Relaxed point defects in Cd2HgF6 (P-6)

Each is one defect in a periodic cell, named by the atoms that it adds and removes. Nearby atoms may have rearranged, and its site needn't be the most stable one. Unless it was free, the lattice is the bulk crystal's, which may come from another functional.

One interstitial H atom (Cd18F54HHg9, charge -1), loosely relaxed in r2SCAN+rVV10:
82
Lattice="0 0 10.3206 9.0053 5.1992 0 0 10.3984 0" pbc="T T T"
F 4.487 5.227 1.694
F 2.23 6.534 1.724
Cd 0.026 6.912 1.738
Cd 5.983 6.938 1.725
Hg 3.001 8.677 1.687
Hg 8.989 8.654 1.731
F 5.241 9.056 1.726
F 1.55 10.445 1.722
F 5.225 11.678 1.704
Hg 6.066 13.888 1.721
F 8.348 14.273 1.695
Cd 3.003 1.737 1.763
F 2.179 3.878 1.827
F 8.229 6.542 1.822
F 7.548 10.363 1.801
Cd 3.02 5.215 3.444
F 6.558 5.183 3.427
F 4.321 7.258 3.448
Cd 0.019 10.374 3.446
Cd 5.981 10.403 3.439
F 7.285 12.498 3.441
F 1.291 2.055 3.503
F 4.152 3.04 3.471
F 0.563 5.338 3.486
F 1.175 8.248 3.452
F 7.109 8.226 3.492
F 3.559 10.486 3.452
Cd 2.999 1.751 5.158
F 2.217 3.898 5.158
F 4.553 5.205 5.158
F 2.267 6.548 5.158
F 8.212 6.497 5.159
Cd 0.01 6.925 5.159
Cd 5.996 6.935 5.158
Hg 3.004 8.672 5.158
Hg 8.992 8.656 5.158
F 5.21 9.082 5.158
F 1.543 10.391 5.159
F 7.526 10.395 5.158
F 5.233 11.721 5.159
Hg 6.008 13.851 5.158
F 8.261 14.248 5.158
F 1.292 2.054 6.815
F 4.153 3.041 6.847
F 0.563 5.336 6.829
F 7.109 8.226 6.825
Cd 3.019 5.215 6.872
F 6.558 5.182 6.888
F 4.321 7.258 6.869
F 1.174 8.246 6.865
Cd 0.019 10.373 6.87
Cd 5.983 10.403 6.877
F 3.559 10.485 6.864
F 7.286 12.498 6.877
F 2.179 3.878 8.49
F 8.228 6.541 8.493
F 7.549 10.362 8.516
Cd 3.002 1.736 8.551
F 4.488 5.228 8.623
F 2.23 6.534 8.593
Cd 0.026 6.912 8.578
Cd 5.984 6.939 8.592
Hg 3.001 8.676 8.628
Hg 8.99 8.654 8.584
F 5.241 9.056 8.589
F 1.549 10.444 8.594
F 5.226 11.68 8.611
Hg 6.064 13.889 8.597
F 8.346 14.274 8.623
F 1.123 2.099 10.318
F 3.684 2.902 10.317
Cd 2.961 5.147 10.319
F 0.611 5.196 10.319
Cd 8.994 5.259 10.319
F 6.645 5.614 10.319
F 4.256 7.297 10.319
F 1.24 8.285 10.318
F 7.184 8.316 10.318
F 3.569 10.413 10.317
Cd 6.045 10.401 10.318
F 7.602 12.227 10.318
H 5.748 13.704 10.309

One interstitial H atom (Cd48F144HHg24, charge +1), relaxed in r2SCAN+rVV10:
217
Lattice="-9.0053 5.1992 -10.3206 9.0053 -5.1992 -10.3206 -6.0035 -10.3984 -10.3206" pbc="T T T"
F -4.655 -8.411 -27.565
Cd -5.971 -10.385 -27.517
F -4.45 -10.402 -25.789
F -6.734 -9.041 -25.802
Cd -8.987 -8.659 -25.794
Cd -2.993 -8.663 -25.757
Hg -6.003 -6.909 -25.79
F -3.781 -6.537 -25.827
Hg -2.988 -12.121 -25.672
Cd -5.998 -10.393 -24.073
F -2.417 -10.296 -24.065
F -4.694 -8.333 -24.076
F -7.89 -7.356 -24.058
F -1.866 -7.356 -24.08
Cd -2.989 -5.206 -24.079
F -5.422 -5.11 -24.079
Cd 0.005 -13.856 -22.365
F -0.766 -11.72 -22.356
F -4.449 -10.407 -22.362
F -6.755 -9.057 -22.354
F -0.748 -9.057 -22.364
Hg -5.983 -6.937 -22.361
F -3.766 -6.523 -22.355
F -7.451 -5.209 -22.385
F -1.452 -5.209 -22.353
F -3.746 -3.87 -22.359
Hg -2.988 -12.13 -22.3
Cd -9 -8.65 -22.346
Cd -2.988 -8.66 -22.341
F -9.814 -6.504 -22.301
F -11.527 -5.103 -20.678
F 1.15 -12.572 -20.628
Cd -5.983 -10.398 -20.638
Cd 0.012 -10.39 -20.637
F -2.418 -10.301 -20.634
F -4.688 -8.338 -20.637
F 1.31 -8.339 -20.639
F -1.857 -7.357 -20.636
F -7.854 -7.349 -20.633
Cd -8.894 -5.201 -20.634
Cd -2.99 -5.195 -20.637
F -5.437 -5.101 -20.635
F 0.58 -5.11 -20.642
F -7.682 -3.144 -20.635
F -1.686 -3.112 -20.63
F -4.845 -2.155 -20.646
H -12.427 -5.189 -20.129
F -13.258 -5.214 -19.207
F -9.774 -3.866 -18.965
F 2.313 -14.282 -18.926
Cd 0.027 -13.862 -18.912
Hg -2.983 -12.135 -18.909
Hg 2.988 -12.121 -18.939
F -0.76 -11.724 -18.916
F -4.446 -10.413 -18.916
F 1.543 -10.401 -18.916
F -6.735 -9.061 -18.917
F -0.749 -9.06 -18.913
Cd -8.967 -8.678 -18.925
Cd -2.989 -8.662 -18.919
Hg -5.977 -6.934 -18.907
Hg 0.013 -6.932 -18.918
F -9.784 -6.502 -18.947
F -3.763 -6.519 -18.916
F 2.237 -6.539 -18.917
F -7.442 -5.202 -18.89
F -1.449 -5.21 -18.922
F -3.73 -3.853 -18.918
Cd -5.965 -3.455 -18.913
Cd 0.004 -3.469 -18.945
Hg -2.968 -1.728 -18.91
F -6.747 -1.326 -18.922
F -0.702 -1.299 -18.916
Cd -11.943 -3.273 -18.79
F 1.163 -12.562 -17.211
Cd -5.988 -10.405 -17.199
Cd 0.013 -10.392 -17.192
F -2.419 -10.301 -17.198
F 3.562 -10.29 -17.178
F -4.684 -8.338 -17.199
F 1.308 -8.333 -17.185
F -1.854 -7.352 -17.198
F -7.871 -7.349 -17.216
Cd 3.023 -5.253 -17.182
Cd -9.002 -5.186 -17.204
Cd -2.983 -5.194 -17.199
F -11.456 -5.1 -17.238
F -5.417 -5.091 -17.197
F 0.574 -5.093 -17.184
F -7.716 -3.131 -17.218
F -1.656 -3.122 -17.217
F -4.845 -2.151 -17.2
F -10.828 -2.115 -17.165
F 1.196 -2.071 -17.236
Cd -5.982 0.001 -17.202
F -2.391 0.102 -17.21
Hg -2.988 -12.134 -15.514
F -0.769 -11.725 -15.477
F -4.447 -10.41 -15.477
F 1.528 -10.405 -15.456
F -6.74 -9.052 -15.486
F -0.762 -9.062 -15.468
F 5.249 -9.055 -15.457
Cd -8.978 -8.669 -15.468
Cd -2.995 -8.659 -15.502
Cd 3.001 -8.667 -15.465
Hg -5.993 -6.919 -15.49
Hg 0.001 -6.932 -15.483
F -9.787 -6.522 -15.495
F -3.768 -6.519 -15.474
F 2.225 -6.528 -15.455
F -7.464 -5.202 -15.493
F -1.457 -5.206 -15.478
F 4.551 -5.22 -15.453
F -9.771 -3.865 -15.49
F -3.739 -3.849 -15.491
F 2.261 -3.841 -15.513
Cd -5.986 -3.46 -15.485
Cd 0.015 -3.475 -15.479
Hg -8.984 -1.729 -15.458
Hg -2.978 -1.728 -15.476
F -6.763 -1.329 -15.492
F -0.741 -1.328 -15.491
F -10.461 -0.009 -15.472
F -4.438 -0.004 -15.485
F -6.744 1.336 -15.476
Cd -5.984 -10.393 -13.769
F -4.696 -8.331 -13.767
F -1.854 -7.353 -13.752
F -7.869 -7.346 -13.769
Cd -8.99 -5.195 -13.763
Cd -2.991 -5.173 -13.766
Cd 3.001 -5.191 -13.754
F -5.433 -5.087 -13.771
F 0.583 -5.089 -13.764
F -7.699 -3.139 -13.772
F -1.679 -3.132 -13.764
F 4.311 -3.135 -13.753
F -4.85 -2.151 -13.766
F 1.146 -2.157 -13.757
Cd -5.984 -0.02 -13.769
F -8.428 0.088 -13.766
F -2.409 0.103 -13.768
F -4.685 2.063 -13.754
Cd -0.022 -10.394 -13.741
F -2.431 -10.298 -13.747
F 1.277 -8.337 -13.733
F 4.132 -7.36 -13.75
F -6.752 -9.044 -12.059
Cd -3.021 -8.598 -12.11
Hg 6 -6.939 -12.062
F -3.787 -6.481 -12.052
F -6.761 1.297 -12.052
Hg -6.021 3.407 -12.128
F -4.447 -10.402 -12.019
F -0.792 -9.074 -11.969
Cd 3.022 -8.658 -12.04
Hg -6.001 -6.914 -12.044
Hg 0.012 -6.939 -12.033
F 2.23 -6.522 -12.031
F -7.46 -5.206 -12.038
F -1.449 -5.221 -12.039
F 4.556 -5.205 -12.046
F 2.256 -3.856 -12.033
F -3.743 -3.845 -12.045
Cd -5.99 -3.463 -12.041
Cd 0.012 -3.471 -12.035
Hg -8.989 -1.732 -12.028
Hg -2.984 -1.721 -12.037
F -6.765 -1.335 -12.044
F -0.761 -1.326 -12.035
F -4.445 0.001 -12.043
Cd -8.997 1.724 -12.041
Cd 8.935 -5.208 -10.368
F -4.653 -8.313 -10.316
F -1.91 -7.348 -10.296
Cd -2.993 -5.172 -10.32
Cd 3.029 -5.202 -10.318
F -5.427 -5.09 -10.322
F 0.581 -5.11 -10.313
F 6.585 -5.101 -10.316
F -1.683 -3.146 -10.318
F 4.326 -3.145 -10.316
F -4.853 -2.152 -10.323
F 1.147 -2.159 -10.317
Cd -5.984 -0.014 -10.321
F -2.419 0.11 -10.315
F -4.715 2.056 -10.286
F -7.843 3.028 -10.342
Hg 0.044 -6.92 -8.605
F -3.815 -6.439 -8.562
F -1.455 -5.224 -8.594
F 4.574 -5.21 -8.596
F 2.262 -3.863 -8.601
F -3.748 -3.837 -8.596
Cd -5.993 -3.468 -8.596
Cd 0.016 -3.472 -8.597
Hg -2.98 -1.719 -8.602
F -0.759 -1.328 -8.603
F -4.456 -0.011 -8.593
F -6.787 1.274 -8.571
Hg -5.911 3.289 -8.352
Cd -2.989 -5.143 -6.86
F 0.582 -5.102 -6.883
F -1.685 -3.136 -6.877
F 4.328 -3.144 -6.88
F -4.859 -2.163 -6.861
F 1.146 -2.161 -6.878
F -2.413 0.087 -6.876
F -4.613 1.992 -6.849
Cd 0.015 -3.472 -5.159
Hg -2.982 -1.732 -5.152
F -0.759 -1.328 -5.154
F -1.689 -3.145 -3.441
F 1.145 -2.159 -3.439
F -2.414 0.109 -3.438
F -0.777 -1.331 -1.75

One interstitial H atom (Cd18F54HHg9, charge +1), loosely relaxed in HSE06:
82
Lattice="0 0 10.3206 9.0053 5.1992 0 0 10.3984 0" pbc="T T T"
F 4.082 3.046 0.01
F 6.567 5.273 0.006
F 4.298 7.228 0.028
F 7.159 8.233 0.009
F 7.302 12.476 0.01
H 2.583 10.403 0.531
F 1.76 10.375 1.406
F 4.557 5.148 1.722
F 2.221 6.497 1.733
F 8.312 6.506 1.703
Cd 0.008 6.928 1.696
Cd 6.045 6.901 1.709
Hg 8.989 8.659 1.701
F 5.217 9.081 1.686
F 7.551 10.391 1.738
F 5.228 11.736 1.672
Hg 6.057 13.865 1.719
F 8.303 14.285 1.712
Cd 3.067 1.925 1.837
F 2.17 3.934 1.751
Hg 3.105 8.491 1.959
F 1.35 1.967 3.382
F 6.605 5.264 3.428
F 7.16 8.232 3.399
F 1.215 8.333 3.386
Cd 0.017 10.398 3.44
Cd 5.997 10.407 3.431
F 3.548 10.473 3.388
F 7.29 12.485 3.407
F 4.174 3.068 3.469
Cd 3.025 5.19 3.463
F 0.546 5.324 3.474
F 4.396 7.181 3.455
F 2.196 3.852 5.133
F 2.254 6.574 5.133
F 8.271 6.565 5.141
F 5.199 9.058 5.132
F 5.218 11.734 5.143
F 8.257 14.245 5.142
F 4.55 5.167 5.183
Cd 6.026 6.917 5.17
Hg 8.981 8.691 5.152
F 1.551 10.385 5.17
F 7.508 10.387 5.157
Cd 2.995 12.127 5.18
Cd 8.995 12.112 5.159
Hg 6.026 13.857 5.171
Hg 3.003 8.679 5.253
F 0.558 5.299 6.843
F 1.28 2.069 6.874
F 4.119 3.023 6.88
Cd 2.993 5.192 6.861
Cd 8.991 5.2 6.868
F 6.587 5.283 6.851
F 4.291 7.267 6.891
F 1.135 8.233 6.884
F 7.098 8.245 6.882
Cd 5.968 10.393 6.883
F 3.567 10.473 6.893
F 7.245 12.464 6.871
Cd 2.963 1.792 8.539
F 2.194 3.901 8.577
F 4.557 5.17 8.582
F 2.237 6.506 8.585
F 8.223 6.552 8.581
Cd 0.002 6.926 8.594
Cd 5.979 6.939 8.597
Hg 2.971 8.603 8.565
Hg 8.997 8.665 8.586
F 1.539 10.383 8.602
F 7.541 10.388 8.566
Hg 5.978 13.838 8.58
F 8.194 14.25 8.564
F 5.175 9.082 8.656
F 5.198 11.719 8.657
F 1.323 2.082 10.309
Cd 3.011 5.196 10.31
Cd 8.918 5.178 10.255
F 0.537 5.276 10.307
F 1.152 8.223 10.279
Cd 6.096 10.393 10.317
F 3.456 10.481 10.281

One interstitial H atom (Cd18F54HHg9, atomic moments summing to 0.7 μB), relaxed in HSE06:
82
Lattice="0 0 10.3206 9.0053 5.1992 0 0 10.3984 0" pbc="T T T"
F 4.077 3.04 0.007
F 6.566 5.284 0.002
F 4.298 7.232 0.022
F 7.156 8.228 0.007
F 7.307 12.476 0.006
H 2.577 10.417 0.526
F 1.748 10.372 1.411
F 4.551 5.154 1.718
F 2.22 6.49 1.731
F 8.311 6.498 1.704
Cd 0.008 6.93 1.697
Cd 6.046 6.902 1.71
Hg 8.989 8.657 1.704
F 5.231 9.081 1.688
F 7.547 10.397 1.738
F 5.227 11.725 1.667
Hg 6.056 13.865 1.717
F 8.31 14.286 1.713
Cd 3.062 1.918 1.832
F 2.179 3.936 1.752
Hg 3.102 8.493 1.976
F 1.348 1.967 3.383
F 6.603 5.27 3.427
F 7.158 8.231 3.402
F 1.193 8.322 3.399
Cd 0.014 10.396 3.442
Cd 5.997 10.409 3.431
F 3.545 10.491 3.39
F 7.292 12.485 3.409
F 4.172 3.067 3.467
Cd 3.027 5.193 3.463
F 0.545 5.33 3.468
F 4.408 7.177 3.456
F 2.205 3.852 5.133
F 2.253 6.56 5.133
F 8.267 6.555 5.143
Hg 8.98 8.69 5.149
F 5.212 9.062 5.132
F 5.218 11.729 5.143
F 8.259 14.249 5.149
F 4.548 5.17 5.184
Cd 6.026 6.919 5.172
F 1.541 10.391 5.171
F 7.505 10.395 5.157
Cd 2.994 12.124 5.177
Cd 8.997 12.114 5.157
Hg 6.025 13.857 5.172
Hg 3.002 8.679 5.252
F 0.556 5.302 6.842
F 1.283 2.068 6.875
F 4.115 3.02 6.879
Cd 2.993 5.19 6.858
Cd 8.994 5.201 6.87
F 6.584 5.292 6.856
F 4.299 7.263 6.891
F 1.127 8.228 6.885
F 7.096 8.244 6.884
Cd 5.968 10.394 6.881
F 3.567 10.486 6.892
F 7.251 12.463 6.876
Cd 2.961 1.789 8.539
F 2.203 3.902 8.578
F 4.55 5.173 8.582
F 2.234 6.495 8.582
F 8.225 6.544 8.579
Cd 0 6.926 8.591
Cd 5.982 6.938 8.594
Hg 2.973 8.601 8.561
Hg 8.998 8.665 8.584
F 1.539 10.385 8.605
F 7.537 10.392 8.564
Hg 5.979 13.837 8.581
F 8.203 14.255 8.566
F 5.186 9.084 8.654
F 5.195 11.709 8.658
F 1.329 2.084 10.309
Cd 3.011 5.196 10.309
Cd 8.922 5.18 10.258
F 0.536 5.283 10.306
F 1.148 8.215 10.277
Cd 6.1 10.391 10.315
F 3.465 10.479 10.283

One interstitial H atom (Cd18F54HHg9, charge -1), relaxed in HSE06:
82
Lattice="0 0 10.3206 9.0053 5.1992 0 0 10.3984 0" pbc="T T T"
H 5.741 13.698 0.002
F 4.49 5.218 1.69
F 2.234 6.541 1.722
Cd 0.032 6.911 1.738
Cd 5.981 6.94 1.724
Hg 3.002 8.677 1.679
Hg 8.988 8.653 1.723
F 5.235 9.054 1.728
F 1.556 10.443 1.721
F 5.23 11.683 1.7
Hg 6.066 13.888 1.7
F 8.338 14.275 1.691
Cd 3.005 1.735 1.769
F 2.169 3.876 1.835
F 8.23 6.549 1.831
F 7.554 10.354 1.806
Cd 3.02 5.217 3.443
F 6.55 5.165 3.419
F 4.319 7.261 3.449
F 1.187 8.254 3.45
Cd 0.02 10.374 3.445
Cd 5.981 10.404 3.439
F 7.271 12.512 3.433
F 1.288 2.059 3.506
F 4.164 3.039 3.465
F 0.559 5.345 3.488
F 7.114 8.227 3.494
F 3.557 10.477 3.453
Cd 2.999 1.752 5.158
F 2.21 3.898 5.158
F 4.558 5.197 5.158
F 8.21 6.501 5.158
F 2.272 6.556 5.158
Cd 0.011 6.926 5.159
Cd 5.994 6.935 5.158
Hg 3.004 8.674 5.158
Hg 8.99 8.656 5.157
F 5.203 9.083 5.158
F 1.544 10.386 5.158
F 7.53 10.392 5.158
F 5.236 11.729 5.159
Hg 6.008 13.85 5.158
F 8.253 14.246 5.158
F 1.288 2.059 6.811
F 0.559 5.344 6.827
F 7.114 8.227 6.821
F 4.164 3.04 6.851
Cd 3.02 5.217 6.873
F 6.55 5.163 6.897
F 4.319 7.261 6.867
F 1.186 8.253 6.866
Cd 0.021 10.374 6.871
Cd 5.982 10.403 6.877
F 3.557 10.476 6.862
F 7.272 12.511 6.884
Cd 3.006 1.735 8.545
F 2.17 3.876 8.481
F 8.229 6.549 8.485
F 7.555 10.354 8.511
F 4.49 5.22 8.626
F 2.233 6.541 8.595
Cd 0.031 6.911 8.578
Cd 5.981 6.94 8.594
Hg 3.002 8.677 8.635
Hg 8.989 8.653 8.592
F 5.235 9.053 8.588
F 1.557 10.443 8.596
F 5.23 11.683 8.615
Hg 6.066 13.889 8.613
F 8.339 14.275 8.626
F 1.095 2.103 10.318
F 3.661 2.888 10.318
Cd 2.96 5.139 10.318
F 0.621 5.18 10.318
Cd 8.994 5.263 10.319
F 6.65 5.638 10.319
F 4.251 7.305 10.319
F 1.254 8.292 10.318
F 7.191 8.329 10.318
F 3.567 10.393 10.318
Cd 6.049 10.403 10.318
F 7.629 12.213 10.319
